Relaxed structures: Im-3m Nb(110) on I41/amd Mg2NF(001)

9 cells of Nb(110) on 4 of Mg2NF(001), with [1-12] along [100]; the film is strained by +3.0% and −2.9% in the plane and +0.1% along its normal. The learned potential PET-MAD placed the film on the substrate, for up to three pairs of terminations. DFT then relaxed up to 6 Å on each side of the interface, with the rest of the substrate held and the rest of the film rigid, and the same atoms of each slab alone.

The interface (F32Mg64N32Nb45), relaxed in r2SCAN+rVV10:
173
Lattice="8.3123 0 0 0 8.3123 0 0 0 43.2" pbc="T T F"
Mg 2.074 2.078 6.831
Mg 6.23 2.078 6.831
Mg 2.074 6.234 6.831
Mg 6.23 6.234 6.831
F 4.154 2.078 6.893
F 8.31 2.078 6.893
F 4.154 6.234 6.893
F 8.31 6.234 6.893
N 2.074 0 7.161
N 6.23 0 7.161
N 2.074 4.156 7.161
N 6.23 4.156 7.161
Mg 4.153 4.154 7.419
Mg 8.309 4.154 7.419
Mg 4.153 8.31 7.419
Mg 8.309 8.31 7.419
Mg 2.076 -0.001 9.258
Mg 6.232 -0.001 9.258
Mg 2.076 4.155 9.258
Mg 6.232 4.155 9.258
N 4.155 0 9.634
N 8.311 0 9.634
N 4.155 4.156 9.634
N 8.311 4.156 9.634
F 2.077 2.076 9.691
F 6.233 2.076 9.691
F 2.077 6.233 9.691
F 6.233 6.233 9.691
Mg 4.154 2.077 10.023
Mg 8.31 2.077 10.023
Mg 4.154 6.234 10.023
Mg 8.31 6.234 10.023
Mg 0 0 11.765
Mg 4.156 0 11.765
Mg 0 4.156 11.765
Mg 4.156 4.156 11.765
F 2.078 0 12.134
F 6.234 0 12.134
N 0 2.078 12.134
N 4.156 2.078 12.134
F 2.078 4.156 12.134
F 6.234 4.156 12.134
N 0 6.234 12.134
N 4.156 6.234 12.134
Mg 2.078 2.078 12.503
Mg 6.234 2.078 12.503
Mg 2.078 6.234 12.503
Mg 6.234 6.234 12.503
Mg 0 2.078 14.262
Mg 4.156 2.078 14.262
Mg 0 6.234 14.262
Mg 4.156 6.234 14.262
F 0 0 14.631
F 4.156 0 14.631
N 2.078 2.078 14.631
N 6.234 2.078 14.631
F 0 4.156 14.631
F 4.156 4.156 14.631
N 2.078 6.234 14.631
N 6.234 6.234 14.631
Mg 2.078 0 14.999
Mg 6.234 0 14.999
Mg 2.078 4.156 14.999
Mg 6.234 4.156 14.999
Mg 2.078 2.078 16.759
Mg 6.234 2.078 16.759
Mg 2.078 6.234 16.759
Mg 6.234 6.234 16.759
N 2.078 0 17.127
N 6.234 0 17.127
F 0 2.078 17.127
F 4.156 2.078 17.127
N 2.078 4.156 17.127
N 6.234 4.156 17.127
F 0 6.234 17.127
F 4.156 6.234 17.127
Mg 0 0 17.496
Mg 4.156 0 17.496
Mg 0 4.156 17.496
Mg 4.156 4.156 17.496
Mg 2.078 0 19.255
Mg 6.234 0 19.255
Mg 2.078 4.156 19.255
Mg 6.234 4.156 19.255
N 0 0 19.624
N 4.156 0 19.624
F 2.078 2.078 19.624
F 6.234 2.078 19.624
N 0 4.156 19.624
N 4.156 4.156 19.624
F 2.078 6.234 19.624
F 6.234 6.234 19.624
Mg 0 2.078 19.993
Mg 4.156 2.078 19.993
Mg 0 6.234 19.993
Mg 4.156 6.234 19.993
Mg 8.3 0.002 21.803
Mg 4.183 4.158 21.804
Mg 8.286 4.154 21.804
Mg 4.169 8.31 21.802
N 0.005 2.075 22.098
N 4.148 2.074 22.09
F 6.234 4.156 22.12
N 0.009 6.238 22.089
N 4.152 6.238 22.098
F 2.079 0 22.201
F 6.234 0 22.186
F 2.078 4.156 22.329
Mg 2.072 2.03 22.403
Mg 6.237 2.077 22.438
Mg 6.231 6.236 22.438
Mg 2.085 6.282 22.403
F 0.077 0.019 24.138
F 8.262 4.141 24.054
F 4.206 4.172 24.054
F 4.081 8.293 24.142
Mg 4.165 2.078 24.233
Mg 8.304 6.235 24.231
Mg 8.294 2.086 24.29
Mg 4.175 6.226 24.291
Mg 2.078 4.156 24.432
N 6.208 2.046 24.638
N 2.095 2.138 24.636
N 2.06 6.175 24.636
N 6.261 6.267 24.639
Mg 6.231 0.001 24.837
Mg 2.078 0.001 24.911
Mg 6.234 4.156 24.925
Nb 1.942 5.773 26.749
Nb 2.208 2.541 26.75
Nb 7.359 6.403 27.148
Nb 5.097 1.916 27.155
Nb 7.705 0.905 27.355
Nb 7.775 3.732 27.428
Nb 4.688 4.591 27.428
Nb 4.747 7.414 27.358
Nb 2.068 0 27.714
Nb 6.227 0.002 29.553
Nb 0.697 1.891 29.588
Nb 6.257 2.794 29.573
Nb 3.426 3.688 29.563
Nb 0.716 4.629 29.564
Nb 6.197 5.524 29.572
Nb 3.444 6.427 29.589
Nb 3.519 0.974 29.674
Nb 0.62 7.344 29.674
Nb 2.069 0.001 31.938
Nb 7.61 0.924 31.938
Nb 4.84 1.848 31.938
Nb 2.069 2.771 31.938
Nb 7.61 3.695 31.938
Nb 4.84 4.619 31.938
Nb 2.069 5.542 31.938
Nb 7.61 6.466 31.938
Nb 4.84 7.389 31.938
Nb 3.452 0.921 34.285
Nb 0.681 1.845 34.285
Nb 6.223 2.769 34.285
Nb 3.452 3.692 34.285
Nb 0.681 4.616 34.285
Nb 6.223 5.539 34.285
Nb 3.452 6.463 34.285
Nb 0.681 7.386 34.285
Nb 6.223 8.31 34.285
Nb 7.606 0.92 36.512
Nb 4.835 1.844 36.512
Nb 2.065 2.768 36.512
Nb 7.606 3.691 36.512
Nb 4.835 4.615 36.512
Nb 2.065 5.538 36.512
Nb 7.606 6.462 36.512
Nb 4.835 7.385 36.512
Nb 2.065 8.309 36.512

The strained slab of Im-3m Nb(110) alone (Nb45), relaxed in r2SCAN+rVV10:
45
Lattice="8.3123 0 0 0 8.3123 0 0 0 22.4" pbc="T T F"
Nb 2.073 0.002 6.588
Nb 7.614 0.926 6.588
Nb 4.843 1.849 6.588
Nb 2.073 2.773 6.588
Nb 7.614 3.697 6.588
Nb 4.843 4.62 6.588
Nb 2.073 5.544 6.588
Nb 7.614 6.467 6.588
Nb 4.843 7.391 6.588
Nb 6.23 0.003 8.845
Nb 3.459 0.926 8.845
Nb 0.688 1.85 8.845
Nb 6.23 2.774 8.845
Nb 3.459 3.697 8.845
Nb 0.688 4.621 8.845
Nb 6.23 5.544 8.845
Nb 3.459 6.468 8.845
Nb 0.688 7.392 8.845
Nb 2.074 0.003 11.197
Nb 7.615 0.926 11.197
Nb 4.845 1.85 11.197
Nb 2.074 2.773 11.197
Nb 7.615 3.697 11.197
Nb 4.845 4.621 11.197
Nb 2.074 5.544 11.197
Nb 7.615 6.468 11.197
Nb 4.845 7.391 11.197
Nb 6.228 0 13.545
Nb 3.457 0.923 13.545
Nb 0.686 1.847 13.545
Nb 6.228 2.771 13.545
Nb 3.457 3.694 13.545
Nb 0.686 4.618 13.545
Nb 6.228 5.541 13.545
Nb 3.457 6.465 13.545
Nb 0.686 7.389 13.545
Nb 7.611 0.922 15.772
Nb 4.84 1.846 15.772
Nb 2.07 2.77 15.772
Nb 7.611 3.693 15.772
Nb 4.84 4.617 15.772
Nb 2.07 5.54 15.772
Nb 7.611 6.464 15.772
Nb 4.84 7.388 15.772
Nb 2.07 8.311 15.772
